Relaxed structures from a DFT study of Y in place of Hf paired with a vacancy of O at the 180° domain wall on (010) in polar orthorhombic (Pca21) Hf0.5Zr0.5O2

They can include metastable forms and reference structures, such as a clean host or a free molecule. Learned potentials proposed many of the starting structures, and made any amorphous part.

The defect with the wall at one place (Hf27O111YZr28, charge +1), relaxed in r2SCAN+rVV10:
167
Lattice="5.0629 5.2509 0 -5.0629 5.2509 0 0.001 0.0001 35.2089" pbc="T T T"
O -1.288 1.385 0.242
O -3.833 6.519 0.242
O 1.229 6.519 0.241
O -1.287 6.637 0.242
Hf 0.008 2.815 1.175
Zr -2.525 5.083 1.179
Zr 2.537 5.082 1.178
Hf 0.007 8.067 1.176
O 1.893 3.274 2.115
O -0.631 4.569 2.144
O 1.893 8.525 2.115
O -0.632 9.82 2.144
O -0.616 1.938 2.897
O -3.162 5.903 2.921
O 1.9 5.903 2.92
O -0.616 7.189 2.897
Hf 0.034 0.176 3.87
Hf 0.034 5.427 3.87
Zr -2.498 7.706 3.86
Zr 2.565 7.706 3.86
O -1.224 3.866 4.819
O -3.771 4.006 4.816
O 1.292 4.007 4.816
O -1.223 9.117 4.819
O 1.295 1.38 5.245
O -1.222 6.491 5.243
O 3.841 6.491 5.242
O 1.295 6.631 5.245
Hf 0.039 2.796 6.185
Zr -2.492 5.074 6.188
Zr 2.571 5.074 6.189
Hf 0.039 8.047 6.185
O -3.148 3.266 7.139
O 1.915 3.266 7.139
O -0.606 4.554 7.165
O -0.606 9.805 7.165
O -0.605 1.929 7.918
O -3.148 5.884 7.946
O 1.915 5.884 7.945
O -0.606 7.18 7.918
Hf 0.037 0.169 8.879
Hf 0.036 5.42 8.879
Zr -2.497 7.688 8.87
Zr 2.567 7.689 8.87
O 1.264 3.87 9.817
O -1.251 3.983 9.822
O 3.812 3.982 9.821
O 1.263 9.121 9.817
O 1.292 1.362 10.272
O -1.224 6.49 10.272
O 3.838 6.49 10.271
O 1.293 6.612 10.27
Hf -0.002 2.788 11.18
Zr -2.532 5.059 11.184
Zr 2.531 5.058 11.18
Hf -0.001 8.038 11.18
O -1.878 3.254 12.146
O -1.877 8.505 12.148
O 0.65 4.535 12.177
O 0.645 9.788 12.176
O 0.62 1.919 12.928
O 3.172 5.874 12.947
O 0.624 7.166 12.922
O -1.896 5.871 12.95
Hf -0.027 0.152 13.873
Hf -0.024 5.399 13.874
Zr -2.557 7.683 13.865
Zr 2.51 7.672 13.861
O 1.248 3.836 14.864
O -1.268 3.975 14.852
O 3.79 3.991 14.854
O 1.245 9.086 14.851
O -1.29 1.361 15.283
O 1.233 6.449 15.259
O -3.834 6.452 15.271
O -1.287 6.614 15.267
Hf -0.013 2.758 16.205
Zr -2.55 5.043 16.18
Zr 2.517 5.058 16.213
Hf -0.013 8.014 16.186
O -1.849 3.266 17.21
O 0.678 4.494 17.227
O -1.845 8.519 17.194
O 0.681 9.748 17.234
O 0.628 1.88 17.943
O -1.864 5.879 17.927
O 0.671 7.136 17.891
O 3.196 5.872 18.002
Hf -0.016 0.103 18.906
Hf -0.057 5.401 18.859
Zr -2.545 7.641 18.863
Zr 2.511 7.671 18.896
O 1.257 3.808 19.876
O 3.782 3.944 19.897
O -1.268 3.98 19.909
O 1.232 9.033 19.922
O 1.202 6.422 20.212
O -3.811 6.373 20.255
O -1.278 6.664 20.273
O 3.754 6.557 20.437
Zr 2.414 4.993 21.11
Hf 0.022 2.73 21.265
Zr -2.485 5.055 21.283
Hf 0.027 8.012 21.282
O 0.796 4.436 22.296
O -1.63 3.246 22.365
O -4.011 4.262 22.403
O 3.494 3.724 22.462
O 0.858 1.815 22.822
O 1.004 6.936 22.797
O -1.661 6.115 22.851
Y -0.045 0.088 23.96
Hf -0.032 5.425 23.975
Zr -2.6 7.764 24.013
Zr 2.351 7.954 24.015
O 1.099 3.855 24.928
O -1.402 4.186 24.979
O -1.409 1.519 25.087
O 3.607 4.065 25.08
O 1.127 9.094 25.105
O 1.145 6.51 25.319
O -1.329 6.72 25.301
O 1.21 1.317 25.393
Hf -0.132 2.801 26.324
Zr 2.375 5.13 26.372
Zr -2.64 5.168 26.405
Hf -0.153 8.067 26.427
O -1.932 3.316 27.294
O 0.579 4.546 27.321
O 3.123 3.334 27.379
O 0.604 9.815 27.383
O 0.609 1.94 28.021
O 3.196 5.986 27.992
O 0.639 7.154 28.03
O -1.871 5.975 28.058
Zr 2.458 7.75 29.043
Hf -0.082 0.205 29.063
Hf -0.071 5.436 29.068
Zr -2.624 7.742 29.079
O 1.163 3.881 30.006
O -1.349 4.049 29.995
O 3.713 4.059 30.009
O 1.171 9.124 30.006
O 1.177 1.255 30.415
O -1.344 1.423 30.396
O 1.187 6.505 30.403
O -1.33 6.66 30.415
Hf -0.087 2.818 31.395
Zr -2.614 5.1 31.398
Zr 2.449 5.108 31.401
Hf -0.078 8.071 31.389
O -1.942 3.292 32.323
O 3.118 3.291 32.322
O 0.576 4.578 32.347
O 0.58 9.829 32.351
O 0.6 1.949 33.093
O -1.921 5.914 33.123
O 3.15 5.919 33.119
O 0.605 7.197 33.089
Hf -0.038 0.195 34.087
Hf -0.041 5.447 34.085
Zr -2.57 7.716 34.077
Zr 2.493 7.715 34.081
O -1.258 3.892 34.997
O -3.806 4.012 35.003
O 1.256 4.014 35.001
O -1.258 9.144 34.996

The defect with the wall at one place (Hf27O111YZr28, charge +1), relaxed in r2SCAN+rVV10:
167
Lattice="5.0629 5.2509 0 -5.0629 5.2509 0 0.001 0.0001 35.2089" pbc="T T T"
O -1.232 1.379 0.214
O -3.78 6.509 0.22
O 1.283 6.509 0.218
O -1.232 6.63 0.216
Hf 0.059 2.809 1.125
Zr -2.474 5.082 1.132
Zr 2.59 5.081 1.129
Hf 0.059 8.06 1.125
O -3.133 3.281 2.094
O 1.931 3.282 2.096
O -0.592 4.56 2.125
O -0.592 9.813 2.119
O -0.573 1.945 2.867
O -3.112 5.899 2.897
O 1.942 5.906 2.891
O -0.573 7.201 2.872
Hf 0.074 0.178 3.818
Hf 0.076 5.438 3.817
Zr -2.456 7.716 3.814
Zr 2.606 7.707 3.809
O -1.196 3.871 4.812
O -3.746 4.012 4.805
O 1.319 4.034 4.797
O -1.202 9.121 4.804
O -1.184 1.231 5.198
O 1.332 1.403 5.209
O -1.178 6.483 5.223
O 1.338 6.657 5.224
Hf 0.06 2.799 6.13
Zr -2.47 5.084 6.135
Zr 2.587 5.107 6.158
Hf 0.057 8.046 6.153
O 1.88 3.32 7.128
O -3.199 3.325 7.181
O -0.662 4.519 7.231
O -0.66 9.779 7.165
O -0.646 1.926 7.818
O -3.154 5.939 7.859
O 1.882 5.938 7.937
O -0.593 7.172 7.891
Hf 0.099 0.177 8.788
Zr -2.475 7.715 8.797
Hf 0.065 5.41 8.864
Zr 2.617 7.727 8.854
O 1.355 3.989 9.821
O -3.732 4.052 9.898
O -1.181 9.115 9.853
O -1.175 3.828 10.011
O 1.261 1.487 10.14
O 3.878 6.415 10.088
O -1.244 6.425 10.209
O 1.343 6.683 10.366
Zr 2.65 5.073 11.081
Zr -2.546 5.14 11.247
Hf -0.022 8.009 11.233
Hf 0.05 2.751 11.293
O 1.153 4.233 12.341
O 3.749 4.003 12.431
O -1.241 1.567 12.543
O 1.356 8.882 12.456
O -1.299 4.228 12.615
O -3.433 6.575 12.588
O -0.593 6.803 12.781
Y -4.925 5.321 13.832
Zr -2.301 2.723 13.925
Hf 0.124 5.2 13.918
Zr -2.219 7.707 13.973
O 1.58 4.062 14.923
O 1.393 6.682 14.863
O -0.946 3.793 15.019
O -3.493 4.1 15.035
O -0.98 8.964 15.035
O -1.081 6.409 15.244
O -1.128 1.296 15.284
O -3.561 6.695 15.263
Zr 2.834 5.071 16.312
Hf 0.299 7.963 16.302
Hf 0.26 2.719 16.356
Zr -2.308 5.124 16.387
O -3.018 3.27 17.29
O 2.031 3.298 17.308
O -0.501 4.488 17.328
O -0.466 9.74 17.31
O 1.931 5.968 17.882
O -0.566 7.106 17.925
O -0.531 1.849 17.987
O -3.103 5.933 18.021
Zr -2.337 2.448 19.011
Hf -4.886 5.387 19.033
Hf 0.183 5.401 18.995
Zr -2.348 7.705 19.014
O -1.064 3.83 19.962
O -3.605 4.009 19.958
O 1.456 4.023 19.951
O -1.062 9.078 19.962
O -1.071 6.463 20.347
O 1.445 6.629 20.33
O -1.083 1.207 20.364
O -3.626 6.63 20.373
Hf 0.182 2.783 21.343
Hf 0.19 8.027 21.341
Zr -2.343 5.071 21.351
Zr 2.712 5.066 21.357
O -3.021 3.257 22.274
O 2.038 3.261 22.276
O -0.478 4.546 22.302
O -0.478 9.79 22.299
O -0.51 1.916 23.04
O -0.513 7.167 23.038
O -3.047 5.883 23.075
O 2.006 5.891 23.067
Hf 0.133 0.168 24.033
Hf 0.13 5.421 24.037
Zr -2.402 7.688 24.032
Zr 2.663 7.69 24.033
O -3.714 3.869 24.948
O 1.349 3.869 24.947
O -1.168 3.991 24.95
O -1.168 9.242 24.948
O -1.14 1.245 25.4
O -1.14 6.497 25.402
O -3.688 6.615 25.4
O 1.375 6.615 25.399
Hf 0.079 2.799 26.331
Zr -2.452 5.065 26.339
Zr 2.612 5.064 26.338
Hf 0.078 8.05 26.331
O -1.808 3.26 27.273
O -4.35 4.557 27.301
O 0.713 4.557 27.301
O -1.808 8.511 27.273
O 0.698 1.928 28.053
O -1.822 5.894 28.078
O 3.241 5.894 28.078
O 0.698 7.178 28.053
Hf 0.044 0.169 29.025
Hf 0.044 5.42 29.025
Zr -2.488 7.7 29.019
Zr 2.575 7.7 29.019
O 1.299 3.863 29.975
O -1.218 4.004 29.972
O 3.845 4.004 29.971
O 1.299 9.114 29.975
O -1.219 1.378 30.401
O -3.766 6.491 30.4
O 1.297 6.49 30.399
O -1.219 6.629 30.401
Hf 0.033 2.8 31.339
Zr -2.498 5.076 31.346
Zr 2.565 5.076 31.346
Hf 0.033 8.051 31.339
O -1.844 3.271 32.295
O -4.39 4.561 32.32
O 0.673 4.561 32.32
O -1.845 8.522 32.295
O 0.673 1.939 33.074
O -1.851 5.894 33.102
O 3.212 5.895 33.101
O 0.672 7.19 33.074
Hf 0.027 0.182 34.033
Hf 0.027 5.433 34.033
Zr -2.503 7.702 34.027
Zr 2.559 7.703 34.027
O -1.203 3.888 34.975
O -3.75 4 34.976
O 1.313 4 34.976
O -1.204 9.138 34.973

The defect with the wall at one place (Hf27O111YZr28, charge +1), relaxed in r2SCAN+rVV10:
167
Lattice="5.0629 5.2509 0 -5.0629 5.2509 0 0.001 0.0001 35.2089" pbc="T T T"
O -1.282 1.374 0.232
O -3.828 6.504 0.232
O 1.235 6.504 0.232
O -1.282 6.625 0.232
Hf 0.015 2.803 1.152
Zr -2.518 5.07 1.154
Zr 2.545 5.07 1.155
Hf 0.015 8.053 1.152
O 1.899 3.263 2.105
O -0.625 4.554 2.134
O 1.899 8.514 2.105
O -0.625 9.805 2.134
O -0.604 1.928 2.887
O -3.15 5.887 2.91
O 1.913 5.887 2.911
O -0.604 7.178 2.886
Hf 0.046 0.163 3.846
Hf 0.045 5.415 3.846
Zr -2.487 7.692 3.836
Zr 2.576 7.693 3.836
O -1.217 3.854 4.809
O -3.764 3.993 4.806
O 1.298 3.991 4.805
O -1.216 9.104 4.808
O 1.31 1.368 5.235
O -1.208 6.477 5.233
O 3.855 6.477 5.233
O 1.31 6.619 5.234
Hf 0.049 2.783 6.161
Zr -2.482 5.063 6.167
Zr 2.581 5.061 6.162
Hf 0.049 8.033 6.162
O -3.139 3.255 7.129
O 1.921 3.256 7.131
O -0.597 4.537 7.156
O -0.596 9.789 7.154
O -0.592 1.917 7.91
O -3.134 5.87 7.938
O 1.932 5.868 7.931
O -0.589 7.17 7.909
Zr -2.483 7.678 8.849
Zr 2.581 7.671 8.843
Hf 0.046 0.159 8.856
Hf 0.055 5.404 8.857
O 1.282 3.861 9.815
O -1.234 3.961 9.812
O 3.824 3.976 9.81
O 1.277 9.11 9.803
O -1.208 6.471 10.258
O 3.853 6.475 10.272
O -3.755 6.601 10.264
O 1.311 6.6 10.252
Zr -2.523 5.037 11.142
Hf 0.013 8.026 11.149
Hf 0.011 2.77 11.168
Zr 2.546 5.051 11.175
O -1.864 3.245 12.149
O -1.86 8.497 12.133
O 0.667 4.517 12.169
O 0.668 9.77 12.175
O 0.608 1.899 12.929
O -1.883 5.86 12.914
O 0.648 7.157 12.88
O 3.18 5.858 12.984
Hf -0.05 5.408 13.824
Zr -2.538 7.636 13.827
Hf -0.009 0.11 13.87
Zr 2.518 7.669 13.86
O 1.265 3.816 14.83
O 3.791 3.936 14.851
O -1.259 3.971 14.865
O 1.242 9.043 14.876
O -3.801 6.38 15.223
O 1.214 6.431 15.182
O -1.268 6.657 15.241
O 3.766 6.55 15.403
Zr 2.424 4.99 16.067
Hf 0.029 2.732 16.224
Zr -2.475 5.053 16.242
Hf 0.036 8.018 16.239
O -1.628 3.244 17.323
O 0.799 4.442 17.252
O 3.496 3.722 17.419
O -4.01 4.267 17.358
O 0.857 1.822 17.787
O -1.666 6.11 17.818
O 0.994 6.945 17.765
Y -0.041 0.09 18.92
Hf -0.03 5.426 18.935
Zr -2.597 7.764 18.973
Zr 2.353 7.954 18.976
O 1.101 3.856 19.888
O -1.399 4.185 19.94
O -1.407 1.52 20.047
O 3.61 4.066 20.039
O 1.13 9.095 20.064
O 1.148 6.51 20.28
O -1.327 6.72 20.263
O 1.212 1.317 20.354
Hf -0.13 2.801 21.284
Zr 2.377 5.13 21.332
Zr -2.637 5.168 21.365
Hf -0.15 8.068 21.388
O -1.927 3.319 22.257
O 3.128 3.337 22.341
O 0.583 4.545 22.284
O 0.61 9.813 22.347
O 3.198 5.989 22.95
O 0.611 1.94 22.98
O -1.87 5.977 23.017
O 0.64 7.152 22.989
Hf -0.086 0.204 24.022
Hf -0.075 5.435 24.027
Zr -2.628 7.744 24.038
Zr 2.454 7.752 24.003
O 1.158 3.876 24.974
O -1.354 4.055 24.963
O 3.708 4.065 24.976
O 1.166 9.12 24.973
O 1.173 1.249 25.371
O -1.347 1.431 25.352
O 1.184 6.499 25.36
O -1.334 6.668 25.372
Hf -0.088 2.814 26.359
Zr -2.615 5.105 26.362
Zr 2.447 5.112 26.365
Hf -0.079 8.067 26.353
O -1.92 3.309 27.307
O 3.142 3.308 27.307
O 0.6 4.56 27.333
O 0.604 9.811 27.337
O 0.615 1.93 28.036
O 0.62 7.177 28.032
O -1.905 5.934 28.064
O 3.167 5.939 28.06
Hf -0.06 0.185 29.05
Hf -0.063 5.437 29.048
Zr -2.593 7.724 29.039
Zr 2.469 7.724 29.042
O 1.193 3.872 29.992
O -1.323 4.028 29.991
O 3.741 4.029 29.99
O 1.193 9.122 29.994
O 1.199 1.249 30.405
O -1.319 1.399 30.408
O 1.199 6.499 30.403
O -1.318 6.651 30.407
Hf -0.061 2.808 31.369
Zr -2.593 5.09 31.375
Zr 2.469 5.09 31.374
Hf -0.061 8.059 31.369
O -1.927 3.281 32.312
O 3.135 3.281 32.312
O 0.594 4.567 32.337
O 0.594 9.818 32.337
O 0.608 1.94 33.086
O -1.912 5.9 33.114
O 3.151 5.9 33.114
O 0.608 7.191 33.085
Hf -0.032 0.183 34.063
Hf -0.032 5.434 34.063
Zr -2.562 7.702 34.055
Zr 2.502 7.702 34.055
O -1.252 3.881 34.987
O -3.801 3.998 34.991
O 1.262 3.998 34.991
O -1.253 9.132 34.987

The defect with the wall at one place (Hf27O111YZr28, charge +1), relaxed in r2SCAN+rVV10:
167
Lattice="5.0629 5.2509 0 -5.0629 5.2509 0 0.001 0.0001 35.2089" pbc="T T T"
O -1.284 1.371 0.232
O -3.83 6.501 0.232
O 1.233 6.501 0.232
O -1.284 6.621 0.232
Hf 0.012 2.798 1.153
Zr -2.521 5.067 1.154
Zr 2.542 5.067 1.155
Hf 0.012 8.049 1.152
O 1.894 3.26 2.106
O -0.631 4.548 2.135
O 1.894 8.511 2.106
O -0.631 9.799 2.136
O -0.609 1.922 2.885
O -3.155 5.883 2.908
O 1.908 5.883 2.909
O -0.609 7.173 2.885
Hf 0.042 0.158 3.846
Hf 0.042 5.409 3.846
Zr -2.49 7.688 3.835
Zr 2.572 7.688 3.835
O -1.22 3.843 4.813
O -3.768 3.991 4.811
O 1.294 3.991 4.811
O -1.221 9.094 4.814
O 1.305 1.369 5.23
O -1.213 6.464 5.228
O 3.851 6.465 5.228
O 1.306 6.619 5.231
Hf 0.04 2.772 6.163
Zr -2.49 5.059 6.167
Zr 2.573 5.059 6.166
Hf 0.041 8.023 6.165
O 1.886 3.265 7.152
O -0.635 4.512 7.179
O 1.89 8.514 7.152
O -0.633 9.764 7.179
O -0.618 1.891 7.89
O -3.163 5.882 7.913
O 1.906 5.878 7.917
O -0.615 7.143 7.888
Zr -2.477 7.676 8.845
Zr 2.59 7.673 8.847
Hf 0.055 0.143 8.857
Hf 0.06 5.386 8.857
O -1.203 3.82 9.842
O -3.752 3.978 9.832
O 1.306 3.976 9.843
O -1.208 9.082 9.838
O -1.19 6.447 10.243
O 3.876 6.452 10.266
O -3.736 6.605 10.252
O 1.328 6.603 10.258
Hf 0.064 2.755 11.191
Zr -2.468 5.043 11.167
Zr 2.595 5.042 11.192
Hf 0.061 8.018 11.164
O 1.926 3.238 12.155
O -0.601 4.501 12.191
O 1.929 8.48 12.16
O -0.584 9.762 12.195
O -3.132 5.835 12.939
O -0.603 7.13 12.889
O -0.574 1.898 12.979
O 1.953 5.847 12.975
Zr -2.465 7.621 13.845
Hf 0.072 0.125 13.901
Hf 0.039 5.419 13.86
Zr 2.607 7.684 13.86
O 1.298 3.845 14.812
O 1.293 9.11 14.832
O -1.236 9.163 14.842
O -1.215 3.964 14.862
O 1.317 6.623 15.239
O -1.175 6.507 15.275
O -3.72 6.575 15.262
O 3.876 6.409 15.411
Zr 2.453 4.985 16.056
Hf 0.046 2.752 16.23
Zr -2.441 5.047 16.235
Hf 0.076 8.059 16.212
O 0.733 4.531 17.202
O -1.714 3.182 17.271
O -4.09 4.361 17.268
O 3.424 3.709 17.402
O 0.8 1.911 17.855
O -1.76 6.06 17.885
O 0.862 7.05 17.853
Y -0.02 0.111 18.925
Hf -0.039 5.45 18.949
Zr -2.588 7.762 18.99
Zr 2.368 7.934 19.008
O 1.121 3.886 19.883
O -1.381 4.161 19.936
O 3.639 4.055 20.032
O -1.399 1.5 20.072
O 1.153 9.113 20.055
O 1.166 6.521 20.305
O -1.312 6.706 20.292
O 1.224 1.332 20.379
Hf -0.11 2.814 21.29
Zr 2.401 5.127 21.331
Zr -2.619 5.167 21.369
Hf -0.13 8.075 21.388
O -1.921 3.316 22.256
O 3.135 3.332 22.337
O 0.592 4.552 22.284
O 0.617 9.822 22.343
O 0.609 1.949 22.993
O -1.874 5.97 23.032
O 3.196 5.985 22.962
O 0.636 7.163 23.002
Hf -0.077 0.208 24.025
Hf -0.065 5.438 24.032
Zr -2.618 7.745 24.042
Zr 2.463 7.752 24.007
O 1.168 3.88 24.975
O -1.344 4.053 24.964
O 3.718 4.064 24.977
O 1.176 9.124 24.974
O 1.183 1.252 25.376
O -1.338 1.43 25.358
O 1.193 6.502 25.365
O -1.325 6.668 25.377
Hf -0.08 2.816 26.361
Zr -2.607 5.105 26.364
Zr 2.456 5.112 26.367
Hf -0.071 8.069 26.355
O -1.914 3.308 27.308
O 3.147 3.307 27.308
O 0.606 4.562 27.334
O 0.61 9.813 27.338
O 0.618 1.931 28.039
O 0.623 7.178 28.035
O -1.901 5.934 28.067
O 3.17 5.939 28.063
Hf -0.059 5.436 29.05
Zr -2.588 7.724 29.041
Zr 2.474 7.724 29.044
Hf -0.056 0.185 29.052
O 1.196 3.871 29.993
O -1.319 4.027 29.991
O 3.744 4.028 29.991
O 1.197 9.121 29.995
O 1.202 1.248 30.407
O -1.316 1.398 30.41
O 1.202 6.499 30.405
O -1.315 6.649 30.409
Hf -0.058 2.807 31.37
Zr -2.591 5.088 31.375
Zr 2.472 5.088 31.374
Hf -0.059 8.058 31.37
O -1.926 3.279 32.312
O 3.136 3.279 32.312
O 0.595 4.565 32.337
O 0.595 9.816 32.338
O 0.608 1.938 33.086
O -1.912 5.898 33.114
O 3.15 5.898 33.114
O 0.608 7.188 33.086
Hf -0.033 0.18 34.063
Hf -0.033 5.431 34.063
Zr -2.563 7.699 34.055
Zr 2.501 7.699 34.055
O -1.254 3.878 34.987
O -3.803 3.995 34.991
O 1.26 3.995 34.992
O -1.254 9.129 34.987

The defect with the wall at one place (Hf27O111YZr28, charge +1), relaxed in r2SCAN+rVV10:
167
Lattice="5.0629 5.2509 0 -5.0629 5.2509 0 0.001 0.0001 35.2089" pbc="T T T"
O -1.212 1.379 0.232
O -3.758 6.511 0.232
O 1.305 6.511 0.232
O -1.213 6.63 0.232
Hf 0.081 2.807 1.155
Zr -2.451 5.076 1.157
Zr 2.611 5.076 1.157
Hf 0.081 8.058 1.155
O -3.101 3.268 2.102
O 1.962 3.268 2.102
O -0.563 4.559 2.131
O -0.563 9.809 2.131
O -0.546 1.932 2.882
O -3.092 5.891 2.906
O 1.971 5.891 2.906
O -0.546 7.183 2.882
Hf 0.101 0.167 3.846
Hf 0.101 5.418 3.846
Zr -2.432 7.696 3.836
Zr 2.631 7.696 3.836
O -1.163 3.853 4.807
O -3.711 3.999 4.805
O 1.352 3.998 4.805
O -1.163 9.104 4.806
O -1.158 1.222 5.222
O -1.158 6.473 5.223
O -3.703 6.628 5.226
O 1.36 6.627 5.225
Hf 0.094 2.78 6.162
Zr -2.436 5.067 6.165
Zr 2.627 5.066 6.163
Hf 0.094 8.031 6.162
O -3.123 3.273 7.143
O 1.939 3.273 7.145
O -0.583 4.52 7.172
O -0.584 9.771 7.17
O -0.569 1.899 7.88
O -3.113 5.888 7.908
O 1.947 5.89 7.904
O -0.568 7.153 7.882
Zr -2.429 7.684 8.844
Zr 2.633 7.677 8.839
Hf 0.102 0.144 8.853
Hf 0.105 5.399 8.851
O -1.162 3.83 9.834
O -3.709 3.98 9.828
O 1.355 3.994 9.829
O -1.164 9.082 9.834
O -1.15 1.199 10.233
O -1.147 6.449 10.242
O -3.693 6.61 10.244
O 1.372 6.613 10.25
Hf 0.101 2.762 11.168
Zr -2.426 5.039 11.163
Zr 2.633 5.056 11.185
Hf 0.1 8.01 11.176
O 1.956 3.253 12.148
O -3.118 3.254 12.176
O -0.583 4.498 12.209
O -0.571 9.76 12.179
O -0.562 1.889 12.882
O -3.101 5.859 12.925
O -0.552 7.128 12.905
O 1.952 5.87 12.966
Hf -4.932 5.384 13.842
Zr -2.442 7.631 13.832
Hf 0.097 5.377 13.88
Zr 2.636 7.666 13.876
O 1.349 3.921 14.808
O -1.176 9.061 14.78
O -1.168 3.809 14.894
O -3.72 3.954 14.869
O -1.122 1.176 15.192
O -1.149 6.432 15.258
O -3.689 6.616 15.293
O 1.4 6.55 15.388
Zr 2.713 4.949 16.042
Hf 0.077 2.761 16.223
Zr -2.455 5.057 16.23
Hf 0.08 7.994 16.237
O -0.71 9.687 17.141
O 1.814 3.49 17.3
O -0.671 4.474 17.273
O 1.827 8.546 17.287
O -0.823 1.843 17.807
O -3.024 5.997 17.943
O -0.57 7.123 17.943
Y 0.102 0.123 18.954
Zr -2.355 2.607 18.988
Hf -0.092 5.372 18.987
Zr -2.471 7.737 18.983
O 1.586 6.287 19.609
O 1.181 3.813 19.889
O 3.73 4.004 19.968
O -1.297 4.067 19.994
O 1.287 8.968 20.102
O -1.198 1.406 20.447
O -3.644 6.636 20.403
O -1.091 6.551 20.396
Zr 2.527 5.153 21.29
Hf 0.055 2.795 21.36
Zr -2.534 5.112 21.412
Hf -0.098 8.144 21.405
O 0.701 4.629 22.248
O 3.204 3.382 22.323
O -4.392 4.616 22.345
O -1.766 3.371 22.353
O 0.798 7.147 22.882
O 3.255 5.959 23.033
O 0.721 1.963 23.06
O -1.795 6.004 23.053
Hf 0.025 5.442 24.014
Zr 2.571 7.739 24.019
Hf 0.002 0.219 24.065
Zr -2.521 7.753 24.076
O 1.257 3.899 24.975
O -1.242 4.068 24.987
O 3.808 4.064 24.993
O 1.262 9.131 24.964
O 1.269 6.515 25.342
O -1.242 1.434 25.395
O -3.78 6.525 25.409
O -1.225 6.681 25.382
Hf 0.013 2.836 26.377
Zr -2.51 5.111 26.372
Zr 2.535 5.126 26.378
Hf 0.02 8.081 26.365
O -1.83 3.316 27.318
O -4.367 4.575 27.339
O 0.693 4.578 27.342
O -1.835 8.569 27.311
O 0.714 7.184 28.036
O 0.694 1.946 28.056
O -1.814 5.948 28.069
O 3.248 5.944 28.074
Zr -2.508 7.735 29.049
Hf 0.026 0.194 29.058
Hf 0.024 5.448 29.063
Zr 2.559 7.732 29.055
O 1.276 3.883 29.997
O -1.239 4.037 29.995
O 3.824 4.037 29.994
O 1.276 9.13 29.996
O -1.233 1.404 30.416
O -3.778 6.509 30.413
O 1.283 6.511 30.411
O -1.233 6.658 30.412
Hf 0.02 2.817 31.376
Zr -2.513 5.096 31.381
Zr 2.551 5.096 31.381
Hf 0.019 8.069 31.377
O -1.853 3.285 32.312
O -4.394 4.577 32.338
O 0.669 4.577 32.338
O -1.853 8.537 32.312
O 0.681 1.947 33.089
O -1.839 5.908 33.116
O 3.224 5.907 33.117
O 0.681 7.198 33.088
Hf 0.04 0.189 34.068
Hf 0.04 5.44 34.068
Zr -2.49 7.709 34.06
Zr 2.573 7.709 34.059
O -1.182 3.886 34.985
O -3.731 4.005 34.99
O 1.332 4.005 34.99
O -1.182 9.137 34.985
